Relaxed structures: Sr2IrH5

In Sr2IrH5, every Ir atom was replaced by Co or Rh. Each began in the structure of Sr2IrH5, and the atoms and the lattice relaxed within its symmetry.

Sr2IrH5 (I4mm), relaxed in PBEsol (VASP):
{"group": "I4mm", "cell": {"a": 5.281, "c": 7.756}, "sites": [["H", "2a", 0, 0, 0.0174], ["H", "8c", 0.2257, 0.2257, 0.2567], ["Ir", "2a", 0, 0, 0.2453], ["Sr", "4b", 0, 0.5, 0.0024]]}

Sr2IrH5 (I4mm), relaxed in LDA (SIESTA):
{"group": "I4mm", "cell": {"a": 5.217, "c": 7.681}, "sites": [["H", "2a", 0, 0, 0.016], ["H", "8c", 0.2277, 0.2277, 0.2569], ["Ir", "2a", 0, 0, 0.2455], ["Sr", "4b", 0, 0.5, 0.0025]]}

Sr2CoH5 (I4mm), relaxed in PBEsol (VASP):
{"group": "I4mm", "cell": {"a": 5.174, "c": 7.436}, "sites": [["Co", "2a", 0, 0, 0.2395], ["H", "2a", 0, 0, 0.0189], ["H", "8c", 0.2131, 0.2131, 0.2571], ["Sr", "4b", 0, 0.5, 0.0036]]}

Sr2CoH5 (I4mm), relaxed in LDA (SIESTA):
{"group": "I4mm", "cell": {"a": 5.108, "c": 7.354}, "sites": [["Co", "2a", 0, 0, 0.2396], ["H", "2a", 0, 0, 0.0189], ["H", "8c", 0.2145, 0.2145, 0.2572], ["Sr", "4b", 0, 0.5, 0.0035]]}

Sr2RhH5 (I4mm), relaxed in r2SCAN (VASP):
{"group": "I4mm", "cell": {"a": 5.334, "c": 7.752}, "sites": [["H", "2a", 0, 0, 0.0125], ["H", "8c", 0.2216, 0.2216, 0.2579], ["Rh", "2a", 0, 0, 0.2446], ["Sr", "4b", 0, 0.5, 0.0028]]}

Sr2RhH5 (I4mm), relaxed in PBEsol (VASP):
{"group": "I4mm", "cell": {"a": 5.283, "c": 7.664}, "sites": [["H", "2a", 0, 0, 0.011], ["H", "8c", 0.2239, 0.2239, 0.258], ["Rh", "2a", 0, 0, 0.2438], ["Sr", "4b", 0, 0.5, 0.0038]]}

Sr2RhH5 (I4mm), relaxed in LDA (SIESTA):
{"group": "I4mm", "cell": {"a": 5.223, "c": 7.579}, "sites": [["H", "2a", 0, 0, 0.0092], ["H", "8c", 0.2266, 0.2266, 0.2583], ["Rh", "2a", 0, 0, 0.2443], ["Sr", "4b", 0, 0.5, 0.0037]]}

Sr2CoH5 (I4mm), held on the lattice of Sr2IrH5, relaxed in r2SCAN (VASP):
{"group": "I4mm", "cell": {"a": 5.33, "c": 7.838}, "sites": [["Co", "2a", 0, 0, 0.2381], ["H", "2a", 0, 0, 0.0283], ["H", "8c", 0.2079, 0.2079, 0.2564], ["Sr", "4b", 0, 0.5, 0.0012]]}

Sr2CoH5 (I4mm), held on the lattice of Sr2IrH5, relaxed in PBEsol (VASP):
{"group": "I4mm", "cell": {"a": 5.281, "c": 7.756}, "sites": [["Co", "2a", 0, 0, 0.2369], ["H", "2a", 0, 0, 0.0256], ["H", "8c", 0.2092, 0.2092, 0.2566], ["Sr", "4b", 0, 0.5, 0.0027]]}

Sr2CoH5 (I4mm), held on the lattice of Sr2IrH5, relaxed in LDA (SIESTA):
{"group": "I4mm", "cell": {"a": 5.217, "c": 7.68}, "sites": [["Co", "2a", 0, 0, 0.2366], ["H", "2a", 0, 0, 0.0254], ["H", "8c", 0.2104, 0.2104, 0.2567], ["Sr", "4b", 0, 0.5, 0.0028]]}
